Relaxed structures from a DFT study of Ta substituting for Al at the (101)[010] symmetric tilt grain boundary in θ-CuAl2

They can include metastable forms and reference structures, such as a clean host or a free molecule. Learned potentials proposed many of the starting structures, and made any amorphous part.

A bicrystal and its third vector (Al111Cu56Ta), relaxed in r2SCAN:
168
Lattice="9.0021 -3.8423 -0.0029 6.0014 7.6847 -0.0126 -0.0202 -0.0276 26.5071" pbc="T T T"
Cu 6.037 -1.511 0.009
Al 4.079 0.083 0.027
Al 10.082 0.083 0.02
Al 0.999 0.954 0.013
Al 7.003 0.954 -0.004
Cu 3.04 2.336 0.012
Cu 9.041 2.334 -0.002
Al 7.081 3.923 0.006
Al 13.079 3.919 -0.009
Al 3.995 4.802 0.004
Al 10 4.794 -0.002
Cu 6.039 6.176 0.006
Al 8.06 -1.415 1.556
Al 5.069 2.436 1.561
Al 11.065 2.433 1.563
Al 8.061 6.271 1.567
Cu 5.968 0.036 1.949
Cu 8.969 -3.807 1.952
Cu 11.971 0.041 1.953
Cu 8.968 3.881 1.956
Al 2.098 1.572 2.369
Al 8.096 1.573 2.36
Al 5.098 5.414 2.371
Al 11.101 5.412 2.36
Al 3.97 0.072 3.506
Al 9.972 0.069 3.486
Al 6.971 3.913 3.498
Al 12.97 3.908 3.495
Cu 9.004 -2.269 3.799
Cu 6.001 1.579 3.803
Cu 12.005 1.576 3.811
Cu 9.006 5.421 3.81
Al 6.961 -0.773 4.158
Al 3.969 3.074 4.164
Al 9.966 3.074 4.162
Al 6.967 6.916 4.167
Al 8.04 1.576 5.337
Al 2.053 1.584 5.368
Al 5.038 5.43 5.368
Al 11.046 5.42 5.358
Cu 3.009 -0.76 5.702
Cu 9.01 -0.771 5.674
Cu 6.005 3.08 5.696
Cu 12.002 3.072 5.697
Al 8.04 -3.101 6.042
Al 5.059 0.734 6.046
Al 11.055 0.727 6.037
Al 8.035 4.593 6.033
Al 6.968 -0.764 7.21
Al 3.971 3.078 7.236
Al 9.955 3.094 7.212
Al 6.97 6.933 7.231
Cu 9.021 0.754 7.528
Cu 3.022 0.739 7.575
Cu 5.98 4.605 7.565
Cu 12.009 4.576 7.576
Al 3.99 -1.596 7.908
Al 10.001 -1.594 7.877
Al 12.903 2.205 7.934
Al 6.97 2.251 7.874
Al 8.057 -3.096 9.092
Al 5.077 0.721 9.125
Al 8.035 4.622 9.056
Al 10.952 0.738 9.24
Cu 8.977 2.281 9.407
Cu 5.973 6.094 9.449
Cu 6.029 -1.611 9.485
Cu 3.044 2.216 9.459
Al 8.064 -0.1 9.677
Al 2.046 -0.098 9.771
Al 11.009 3.732 9.787
Al 5.039 3.752 9.777
Al 3.916 -1.598 10.906
Al 9.926 -1.602 10.855
Al 6.931 2.249 10.882
Al 12.851 2.202 10.922
Cu 3.054 3.724 11.337
Cu 8.988 3.802 11.269
Cu 6.034 7.616 11.309
Cu 6.167 -0.086 11.364
Al 6.851 -2.594 11.726
Al 3.986 1.373 11.709
Al 6.945 5.234 11.677
Ta 9.477 1.042 11.835
Al 10.822 3.594 13.053
Cu 8.919 -2.44 13.262
Al 4.987 -0.99 13.274
Al 10.943 -0.985 13.265
Al 1.915 -0.112 13.304
Cu 5.971 1.449 13.295
Cu 11.936 1.411 13.252
Al 14.028 2.751 13.257
Al 7.966 2.921 13.272
Al 4.932 3.697 13.257
Cu 8.966 5.324 13.268
Al 7.867 -0.244 13.603
Al 6.85 -2.59 14.835
Al 9.914 1.367 14.757
Al 6.937 5.207 14.843
Al 3.901 1.343 14.86
Cu 3.025 3.715 15.244
Cu 9.012 3.785 15.235
Cu 5.986 7.556 15.235
Cu 5.978 -0.105 15.261
Al 9.904 -1.68 15.625
Al 3.888 -1.621 15.646
Al 6.876 2.227 15.626
Al 12.873 2.187 15.617
Al 8.017 -0.156 16.727
Al 2 -0.142 16.773
Al 5.008 3.696 16.768
Al 11.005 3.7 16.759
Cu 8.978 2.183 17.025
Cu 5.978 -1.659 17.087
Cu 2.978 2.186 17.102
Cu 5.968 6.032 17.087
Al 8.004 -3.148 17.437
Al 11.004 0.692 17.4
Al 8.008 4.545 17.441
Al 5.01 0.694 17.464
Al 3.932 -1.662 18.642
Al 9.939 -1.655 18.615
Al 6.944 2.197 18.612
Al 12.916 2.186 18.609
Cu 8.966 0.685 18.927
Cu 2.967 0.684 18.974
Cu 5.957 4.535 18.958
Cu 11.968 4.53 18.955
Al 6.926 -0.813 19.289
Al 3.926 3.023 19.306
Al 9.925 3.022 19.273
Al 6.929 6.871 19.298
Al 8 -3.162 20.492
Al 5.007 0.679 20.495
Al 10.999 0.683 20.473
Al 8.006 4.517 20.476
Cu 2.963 -0.826 20.84
Cu 8.966 -0.822 20.813
Cu 5.966 3.02 20.823
Cu 11.961 3.017 20.82
Al 8.006 1.522 21.141
Al 2.002 1.521 21.171
Al 5.003 5.367 21.158
Al 11.005 5.363 21.157
Al 6.921 -0.829 22.338
Al 3.925 3.014 22.349
Al 9.923 3.014 22.343
Al 6.917 6.852 22.346
Cu 8.959 -2.32 22.701
Cu 5.963 1.52 22.705
Cu 11.962 1.517 22.699
Cu 8.96 5.361 22.708
Al 3.928 0.013 23.027
Al 9.926 0.016 23.009
Al 6.924 3.854 23.019
Al 12.927 3.852 23.018
Al 8.055 1.517 24.14
Al 11.06 5.355 24.144
Al 2.056 1.516 24.158
Al 5.052 5.359 24.151
Cu 14.931 3.823 24.54
Cu 5.927 -0.021 24.555
Cu 11.924 -0.018 24.553
Cu 8.926 3.822 24.556
Al 8.022 -1.469 24.946
Al 5.025 2.379 24.948
Al 11.022 2.374 24.944
Al 8.021 6.219 24.949
